Relaxed structures from a DFT study of Na on Ge's site in GeSi3 (P-4m2)

They can include metastable forms and reference structures, such as a clean host or a free molecule. Learned potentials proposed many of the starting structures, and made any amorphous part.

A periodic cell (Ge11NaSi36, net moment 1 μB), relaxed in DD-RSH-CAM:
48
Lattice="-3.8855 -7.7711 -5.4926 3.8855 -7.7711 5.4926 -7.7711 3.8855 5.4926" pbc="T T T"
Si -1.979 -9.69 -2.694
Si -5.901 -5.812 -2.688
Si -1.963 -5.794 -2.715
Si -1.99 -11.671 -1.386
Si -5.861 -7.74 -1.351
Si -1.937 -7.733 -1.393
Si -1.97 -3.844 -1.369
Si -5.871 -3.859 -1.341
Ge -0.044 -11.777 0.01
Ge -0.011 -7.769 0.021
Ge -7.811 -7.749 0.031
Ge -3.874 -7.738 -0.009
Ge -3.903 -3.874 0.029
Ge -0.028 -3.75 0.012
Ge -7.805 -3.875 0.083
Si -0.04 -9.76 1.42
Si -3.906 -9.688 1.4
Si -3.915 -5.823 1.412
Si -0.039 -5.782 1.415
Si -7.814 -1.906 1.427
Si -3.919 -1.939 1.423
Si -0.065 -13.685 1.534
Si -7.827 -5.829 1.453
Si -0.062 -1.844 1.523
Si -5.862 -9.634 2.704
Si 1.904 -5.803 2.733
Si -1.977 -9.715 2.769
Si -5.866 -5.814 2.767
Si -1.974 -5.811 2.758
Si -5.87 -1.915 2.768
Si -2.008 -1.901 2.803
Si -4.81 -11.634 3.332
Si 1.839 -7.792 3.986
Si -5.863 -7.762 4.103
Si -1.933 -7.767 4.072
Si -5.855 -3.867 4.088
Si -1.962 -3.877 4.104
Si -5.855 0.026 4.106
Na -7.078 -11.643 4.884
Ge -3.89 -7.782 5.465
Ge 0.016 -7.806 5.481
Ge -3.912 -3.879 5.495
Ge -0.034 -3.885 5.523
Si -0.013 -5.861 6.877
Si -3.902 -5.847 6.864
Si -3.929 -1.935 6.891
Si -5.838 -5.856 8.199
Si -1.955 -5.883 8.177

A periodic cell (Ge11NaSi36, atomic moments summing to 0.4 μB), relaxed in r2SCAN:
48
Lattice="-3.8855 -7.7711 -5.4926 3.8855 -7.7711 5.4926 -7.7711 3.8855 5.4926" pbc="T T T"
Si -1.978 -9.693 -2.697
Si -5.887 -5.811 -2.692
Si -1.964 -5.792 -2.712
Si -1.986 -11.669 -1.384
Si -5.855 -7.744 -1.354
Si -1.943 -7.735 -1.39
Si -1.969 -3.845 -1.365
Si -5.873 -3.858 -1.342
Ge -0.043 -11.759 0.01
Ge -0.014 -7.765 0.016
Ge -7.807 -7.747 0.025
Ge -3.876 -7.749 -0.004
Ge -3.904 -3.875 0.026
Ge -0.026 -3.764 0.012
Ge -7.801 -3.873 0.083
Si -0.038 -9.75 1.414
Si -3.907 -9.703 1.408
Si -7.824 -5.829 1.449
Si -3.911 -5.825 1.406
Si -0.039 -5.787 1.41
Si -7.814 -1.905 1.428
Si -3.914 -1.939 1.417
Si -0.058 -13.655 1.529
Si -0.058 -1.875 1.521
Si -5.866 -9.632 2.707
Si 1.904 -5.8 2.729
Si -1.971 -9.711 2.768
Si -5.862 -5.812 2.764
Si -1.973 -5.812 2.757
Si -5.864 -1.913 2.764
Si -2.001 -1.908 2.799
Si -4.83 -11.631 3.348
Si 1.818 -7.789 3.976
Si -5.864 -7.758 4.105
Si -1.938 -7.766 4.078
Si -5.855 -3.865 4.089
Si -1.966 -3.88 4.108
Si -5.855 0.025 4.107
Na -7.095 -11.642 4.908
Ge -3.893 -7.781 5.468
Ge 0.01 -7.798 5.483
Ge -3.914 -3.879 5.497
Ge -0.032 -3.888 5.514
Si -0.009 -5.852 6.882
Si -3.903 -5.846 6.865
Si -3.929 -1.932 6.886
Si -5.84 -5.857 8.2
Si -1.954 -5.881 8.179

A periodic cell (Ge11NaSi36, charge -2, atomic moments summing to 0.5 μB), relaxed in r2SCAN:
48
Lattice="-3.8855 -7.7711 -5.4926 3.8855 -7.7711 5.4926 -7.7711 3.8855 5.4926" pbc="T T T"
Si -2.001 -9.732 -2.67
Si -5.862 -5.819 -2.683
Si -1.975 -5.769 -2.682
Si -1.975 -11.707 -1.386
Si -5.858 -7.761 -1.354
Si -1.935 -7.744 -1.398
Si -1.957 -3.834 -1.352
Si -5.863 -3.88 -1.329
Ge -0.023 -7.769 0.036
Ge -3.871 -7.748 0.007
Ge -0.057 -11.756 0.059
Ge -7.789 -3.886 0.098
Ge -3.892 -3.863 0.055
Ge -0.041 -3.778 0.077
Si -0.037 -9.758 1.399
Si -3.904 -9.698 1.42
Si -3.913 -5.829 1.434
Si -0.041 -5.796 1.407
Si -7.824 -1.912 1.442
Si -3.9 -1.91 1.422
Si -0.032 -13.685 1.51
Si -7.839 -5.847 1.47
Si -0.034 -1.815 1.486
Si -5.869 -9.662 2.717
Si -1.963 -9.718 2.784
Si 1.88 -9.694 2.755
Si 1.859 -5.889 2.78
Si -5.869 -5.839 2.785
Si -1.97 -5.833 2.787
Si -5.862 -1.924 2.773
Si -1.967 -1.928 2.797
Si -4.817 -11.667 3.341
Si -5.881 -7.789 4.127
Si -1.914 -7.786 4.108
Si 2.07 -7.807 4.107
Si -5.855 -3.878 4.103
Si -1.971 -3.882 4.119
Si -5.877 0.005 4.136
Na -6.974 -11.637 5.017
Ge 0.081 -7.796 5.435
Ge -3.892 -7.783 5.481
Ge -3.913 -3.897 5.526
Ge -0.027 -3.897 5.533
Ge -3.924 0.001 5.537
Si -3.943 -5.856 6.905
Si -0.006 -5.876 6.895
Si -3.966 -1.948 6.922
Si -1.963 -5.91 8.197
